Relaxed surfaces of AlCo2Fe2 (I4/mmm)

Miller indices refer to the conventional cell with roughly a = 2.9 Å, c = 14.2 Å. A slab's termination, or an adsorbate's site, needn't be the most stable one. Unless it was free, the lattice is the bulk crystal's, which may come from another functional.

A (110) slab (4 Al, 8 Co and 8 Fe atoms, net moment 32 μB), relaxed in RPBE:
20
Lattice="4.0658 0 0 -2.0329 7.2588 0 0 0 20.2388" pbc="T T F"
Al 0 0 6.945
Fe 0 2.825 7.095
Fe 2.033 4.434 7.095
Co 2.033 1.502 7.153
Co 0 5.756 7.153
Al 2.033 0 9.109
Co 0 1.498 9.108
Fe 2.033 2.883 9.088
Fe 0 4.376 9.088
Co 2.033 5.761 9.108
Al 0 0 11.13
Co 2.033 1.498 11.13
Co 0 5.761 11.13
Fe 0 2.883 11.151
Fe 2.033 4.376 11.151
Co 0 1.502 13.086
Fe 2.033 2.825 13.144
Fe 0 4.434 13.144
Co 2.033 5.756 13.086
Al 2.033 0 13.293

A (110) slab with H added as an adsorbate (8 Al, 16 Co, 16 Fe and 1 H atoms, net moment 63.8 μB), relaxed in RPBE with the first 20 atoms held:
41
Lattice="2.0329 7.2588 0 -8.1317 0 0 0 0 20.2388" pbc="T T F"
Al -4.066 0 5.695
Al 0 0 5.695
Fe -4.066 2.825 5.845
Fe 0 2.825 5.845
Fe -6.099 4.434 5.845
Fe -2.033 4.434 5.845
Co -6.099 1.502 5.903
Co -2.033 1.502 5.903
Co -4.066 5.756 5.903
Co 0 5.756 5.903
Fe -6.099 2.883 7.838
Fe -2.033 2.883 7.838
Fe -4.066 4.376 7.838
Fe 0 4.376 7.838
Al -6.099 0 7.859
Al -2.033 0 7.859
Co -4.066 1.498 7.858
Co 0 1.498 7.858
Co -6.099 5.761 7.858
Co -2.033 5.761 7.858
Al -4.063 0 9.875
Al -0.001 0.006 9.888
Co -6.102 1.498 9.882
Co -2.031 1.503 9.882
Fe -4.063 2.885 9.904
Fe 0.003 2.883 9.88
Fe -6.096 4.375 9.902
Fe -2.034 4.376 9.9
Co -4.064 5.76 9.876
Co 0.002 5.753 9.892
Co -4.065 1.496 11.827
Co -6.104 5.764 11.835
Co -2.036 5.769 11.832
Co 0.011 1.526 11.864
Fe -6.075 2.833 11.9
Fe -2.034 2.837 11.921
Fe -4.056 4.437 11.888
Fe -0.012 4.409 11.913
Al -6.106 0.006 12.042
Al -2.026 0.004 12.037
H -0.443 2.864 12.857

A (110) slab with H added as an adsorbate (8 Al, 16 Co, 16 Fe and 1 H atoms, net moment 63.4 μB), relaxed in RPBE with the first 20 atoms held:
41
Lattice="2.0329 7.2588 0 -8.1317 0 0 0 0 20.2388" pbc="T T F"
Al -4.066 0 5.695
Al 0 0 5.695
Fe -4.066 2.825 5.845
Fe 0 2.825 5.845
Fe -6.099 4.434 5.845
Fe -2.033 4.434 5.845
Co -6.099 1.502 5.903
Co -2.033 1.502 5.903
Co -4.066 5.756 5.903
Co 0 5.756 5.903
Fe -6.099 2.883 7.838
Fe -2.033 2.883 7.838
Fe -4.066 4.376 7.838
Fe 0 4.376 7.838
Al -6.099 0 7.859
Al -2.033 0 7.859
Co -4.066 1.498 7.858
Co 0 1.498 7.858
Co -6.099 5.761 7.858
Co -2.033 5.761 7.858
Al -4.065 0 9.877
Al 0 0 9.851
Co -6.1 1.493 9.883
Co -2.031 1.495 9.883
Fe -4.068 2.888 9.896
Fe 0.003 2.878 9.91
Fe -6.101 4.381 9.91
Fe -2.031 4.37 9.896
Co -4.067 5.765 9.883
Co 0.002 5.765 9.883
Co -0.001 1.439 11.847
Co -4.066 1.52 11.834
Co -2.033 5.739 11.834
Co -6.099 5.82 11.848
Fe -6.102 2.829 11.894
Fe -2.028 2.826 11.894
Fe -4.07 4.432 11.894
Fe 0.004 4.431 11.895
Al -6.052 0 12.023
Al -2.079 0 12.023
H -8.086 0 12.787

A (110) slab with OH added as an adsorbate (8 Al, 16 Co, 16 Fe, 1 H and 1 O atoms, net moment 64.1 μB), relaxed in RPBE with the first 20 atoms held:
42
Lattice="2.0329 7.2588 0 -8.1317 0 0 0 0 20.2388" pbc="T T F"
Al -4.066 0 5.695
Al 0 0 5.695
Fe -4.066 2.825 5.845
Fe 0 2.825 5.845
Fe -6.099 4.434 5.845
Fe -2.033 4.434 5.845
Co -6.099 1.502 5.903
Co -2.033 1.502 5.903
Co -4.066 5.756 5.903
Co 0 5.756 5.903
Fe -6.099 2.883 7.838
Fe -2.033 2.883 7.838
Fe -4.066 4.376 7.838
Fe 0 4.376 7.838
Al -6.099 0 7.859
Al -2.033 0 7.859
Co -4.066 1.498 7.858
Co 0 1.498 7.858
Co -6.099 5.761 7.858
Co -2.033 5.761 7.858
Al -4.067 0 9.864
Co -6.098 1.502 9.884
Co -2.033 1.502 9.868
Fe -4.072 2.886 9.902
Fe 0.007 2.886 9.91
Fe -6.101 4.377 9.909
Fe -2.025 4.369 9.9
Co -4.069 5.755 9.883
Co 0.001 5.752 9.892
Al -6.099 7.25 9.862
Co -0.016 1.438 11.811
Co -4.069 1.488 11.821
Co -2.032 5.763 11.819
Fe -2.029 2.819 11.876
Fe -4.03 4.429 11.9
Co -6.085 5.826 11.877
Al -6.081 -0.001 12.03
Al -2.061 0.011 12.017
Fe -6.107 2.747 11.959
Fe -0.031 4.44 11.95
O -6.505 4.282 13.24
H -6.547 4.342 14.208

A (110) slab with OH added as an adsorbate (8 Al, 16 Co, 16 Fe, 1 H and 1 O atoms, net moment 64 μB), relaxed in RPBE with the first 20 atoms held:
42
Lattice="2.0329 7.2588 0 -8.1317 0 0 0 0 20.2388" pbc="T T F"
Al -4.066 0 5.695
Al 0 0 5.695
Fe -4.066 2.825 5.845
Fe 0 2.825 5.845
Fe -6.099 4.434 5.845
Fe -2.033 4.434 5.845
Co -6.099 1.502 5.903
Co -2.033 1.502 5.903
Co -4.066 5.756 5.903
Co 0 5.756 5.903
Fe -6.099 2.883 7.838
Fe -2.033 2.883 7.838
Fe -4.066 4.376 7.838
Fe 0 4.376 7.838
Al -6.099 0 7.859
Al -2.033 0 7.859
Co -4.066 1.498 7.858
Co 0 1.498 7.858
Co -6.099 5.761 7.858
Co -2.033 5.761 7.858
Al -8.131 0 9.872
Co -6.093 1.5 9.873
Co -2.034 1.497 9.867
Fe -4.065 2.895 9.886
Fe 0.002 2.88 9.888
Fe -6.096 4.373 9.895
Fe -2.032 4.378 9.904
Co -4.066 5.763 9.926
Co -0.007 5.758 9.882
Al -2.035 7.249 9.893
Co -4.048 1.545 11.814
Co 0.003 1.496 11.829
Co -6.149 5.75 11.808
Fe -6.097 2.822 11.889
Fe -2.007 2.815 11.874
Fe -4.068 4.352 11.943
Fe 0 4.412 11.89
Co -1.977 5.739 11.869
Al -2.027 0.021 12.037
Al -6.108 0.07 12.071
O -3.562 5.974 13.312
H -3.305 6.049 14.246

A (110) slab with OH added as an adsorbate (8 Al, 16 Co, 16 Fe, 1 H and 1 O atoms, net moment 63.8 μB), relaxed in RPBE with the first 20 atoms held:
42
Lattice="2.0329 7.2588 0 -8.1317 0 0 0 0 20.2388" pbc="T T F"
Al -4.066 0 5.695
Al 0 0 5.695
Fe -4.066 2.825 5.845
Fe 0 2.825 5.845
Fe -6.099 4.434 5.845
Fe -2.033 4.434 5.845
Co -6.099 1.502 5.903
Co -2.033 1.502 5.903
Co -4.066 5.756 5.903
Co 0 5.756 5.903
Fe -6.099 2.883 7.838
Fe -2.033 2.883 7.838
Fe -4.066 4.376 7.838
Fe 0 4.376 7.838
Al -6.099 0 7.859
Al -2.033 0 7.859
Co -4.066 1.498 7.858
Co 0 1.498 7.858
Co -6.099 5.761 7.858
Co -2.033 5.761 7.858
Al -8.125 0.011 9.859
Co -6.098 1.518 9.898
Co -2.038 1.501 9.87
Fe -4.068 2.892 9.913
Fe 0.007 2.884 9.904
Fe -6.097 4.365 9.909
Fe -2.039 4.374 9.906
Co -4.065 5.742 9.892
Co 0.003 5.759 9.867
Al -2.039 7.248 9.862
Co -4.038 1.433 11.789
Co 0.009 1.496 11.83
Co -6.126 5.821 11.782
Co -2.037 5.762 11.833
Fe -2.024 2.819 11.876
Fe -0.002 4.438 11.868
Fe -6.092 2.813 12.017
Fe -4.08 4.456 12.008
Al -4.069 7.251 11.998
Al 0.005 7.257 12.034
O -5.019 3.569 13.544
H -5.5 4.155 14.155

A (110) slab (8 Al, 16 Co and 16 Fe atoms, net moment 63.7 μB), relaxed in RPBE with the first 20 atoms held:
40
Lattice="2.0329 7.2588 0 -8.1317 0 0 0 0 20.2388" pbc="T T F"
Al -4.066 0 5.695
Al 0 0 5.695
Fe -4.066 2.825 5.845
Fe 0 2.825 5.845
Fe -6.099 4.434 5.845
Fe -2.033 4.434 5.845
Co -6.099 1.502 5.903
Co -2.033 1.502 5.903
Co -4.066 5.756 5.903
Co 0 5.756 5.903
Fe -6.099 2.883 7.838
Fe -2.033 2.883 7.838
Fe -4.066 4.376 7.838
Fe 0 4.376 7.838
Al -6.099 0 7.859
Al -2.033 0 7.859
Co -4.066 1.498 7.858
Co 0 1.498 7.858
Co -6.099 5.761 7.858
Co -2.033 5.761 7.858
Al -4.066 0 9.877
Co -6.1 1.5 9.88
Co -2.033 1.499 9.88
Fe -4.067 2.884 9.9
Fe 0 2.885 9.9
Fe -6.099 4.374 9.902
Fe -2.033 4.373 9.901
Co -4.066 5.759 9.88
Co -0.001 5.757 9.88
Al 2.032 7.257 9.878
Co -4.068 1.501 11.831
Co -0.003 1.5 11.83
Co -6.1 5.757 11.834
Co -2.035 5.757 11.832
Fe -6.101 2.824 11.898
Fe -2.035 2.824 11.895
Fe -4.067 4.433 11.895
Fe -0.003 4.432 11.897
Al -6.101 0.001 12.046
Al -0.002 7.258 12.044
